Relaxed structures: Pm-3m ScPt(110) on Fm-3m HgF2(110)

3 cells of ScPt(110) on 2 of HgF2(110), with [1-11] along [001]; the film is strained by −2.5% and −2.5% in the plane and +2.7% along its normal. The learned potential PET-MAD placed the film on the substrate, for up to three pairs of terminations. DFT then relaxed up to 6 Å on each side of the interface, with the rest of the substrate held and the rest of the film rigid, and the same atoms of each slab alone.

The interface (48 F, 24 Hg, 15 Pt and 15 Sc atoms), relaxed in r2SCAN+rVV10:
102
Lattice="0 5.54 0 -7.8347 0 0 0 0 48" pbc="T T F"
F -7.446 1.44 7.011
F -3.529 1.44 7.011
F -4.311 4.096 7.019
F -0.393 4.096 7.019
Hg -5.877 2.766 7.13
Hg -1.959 2.766 7.13
F -5.686 1.333 9.138
F -1.769 1.333 9.138
F -6.068 4.19 9.144
F -2.151 4.19 9.144
Hg -3.922 5.534 9.065
Hg -0.005 5.534 9.065
F -7.764 1.396 11.095
F -3.847 1.396 11.095
Hg -5.875 2.77 11.099
Hg -1.957 2.77 11.099
F -3.988 4.145 11.097
F -0.071 4.145 11.097
Hg -3.917 0 13.049
Hg 0 0 13.049
F -5.876 1.385 13.049
F -1.959 1.385 13.049
F -5.876 4.155 13.049
F -1.959 4.155 13.049
F -3.917 1.385 15.007
F 0 1.385 15.007
Hg -5.876 2.77 15.007
Hg -1.959 2.77 15.007
F -3.917 4.155 15.007
F 0 4.155 15.007
Hg -3.917 0 16.966
Hg 0 0 16.966
F -5.876 1.385 16.966
F -1.959 1.385 16.966
F -5.876 4.155 16.966
F -1.959 4.155 16.966
F -3.917 1.385 18.925
F 0 1.385 18.925
Hg -5.876 2.77 18.925
Hg -1.959 2.77 18.925
F -3.917 4.155 18.925
F 0 4.155 18.925
Hg -3.917 0 20.883
Hg 0 0 20.883
F -5.876 1.385 20.883
F -1.959 1.385 20.883
F -5.876 4.155 20.883
F -1.959 4.155 20.883
F -3.917 1.385 22.842
F 0 1.385 22.842
Hg -5.876 2.77 22.842
Hg -1.959 2.77 22.842
F -3.917 4.155 22.842
F 0 4.155 22.842
F -5.931 1.262 24.633
F -1.961 1.301 24.796
Hg -0.015 5.44 24.783
Hg -3.881 5.523 24.77
F -5.766 4.128 24.877
F -1.955 4.049 25.021
Hg -5.954 2.532 26.607
F -4.208 1.346 26.673
F -7.734 0.962 26.827
Hg -1.909 2.592 26.878
F -7.508 3.9 27.099
F -3.833 4.456 27.476
Hg -0.39 5.32 28.882
F -5.759 0.667 28.978
F -5.422 3.139 29.148
Hg -2.664 1.591 29.235
Sc -4.373 4.805 29.241
F -0.068 2.72 29.852
F -2.806 3.976 30.26
Sc -6.123 1.913 30.635
Sc -1.115 3.603 31.347
Pt -0.604 0.679 31.551
Pt -3.794 0.951 31.62
Pt -6.009 4.552 31.721
Sc -4.634 3.121 33.402
Pt -7.336 2.436 33.552
Sc -2.085 1.326 33.706
Sc -7.329 5.167 33.791
Pt -4.712 0.315 34.019
Pt -2.076 4.061 33.962
Pt -0.768 0.439 36.116
Sc -5.991 1.362 36.116
Pt -3.38 2.286 36.116
Sc -0.768 3.209 36.116
Pt -5.991 4.132 36.116
Sc -3.38 5.056 36.116
Sc -2.079 1.355 38.449
Sc -4.69 3.201 38.449
Sc -7.302 5.048 38.449
Pt -4.693 0.433 38.515
Pt -7.305 2.28 38.515
Pt -2.082 4.126 38.515
Pt -0.776 0.429 40.594
Pt -3.387 2.276 40.594
Pt -5.999 4.122 40.594
Sc -5.998 1.355 40.895
Sc -0.775 3.201 40.895
Sc -3.387 5.048 40.895

The strained slab of Pm-3m ScPt(110) alone (15 Pt and 15 Sc atoms), relaxed in r2SCAN+rVV10:
30
Lattice="0 5.54 0 -7.8347 0 0 0 0 23.04" pbc="T T F"
Sc -5.941 1.5 6.739
Sc -0.718 3.346 6.74
Sc -3.329 5.193 6.738
Pt -0.718 0.576 7.008
Pt -3.33 2.422 7.009
Pt -5.941 4.27 7.008
Pt -4.634 0.577 9.145
Pt -7.245 2.424 9.144
Pt -2.024 4.272 9.143
Sc -2.022 1.502 9.168
Sc -4.634 3.349 9.168
Sc -7.246 5.195 9.168
Pt -0.714 0.582 11.524
Sc -5.937 1.505 11.524
Pt -3.326 2.428 11.524
Sc -0.714 3.352 11.524
Pt -5.937 4.275 11.524
Sc -3.326 5.198 11.524
Pt -4.639 0.576 13.923
Sc -2.025 1.497 13.857
Pt -7.251 2.422 13.923
Sc -4.637 3.344 13.857
Pt -2.028 4.269 13.923
Sc -7.248 5.191 13.857
Pt -0.722 0.572 16.002
Pt -3.333 2.418 16.002
Pt -5.945 4.265 16.002
Sc -5.945 1.497 16.302
Sc -0.722 3.344 16.302
Sc -3.333 5.191 16.302
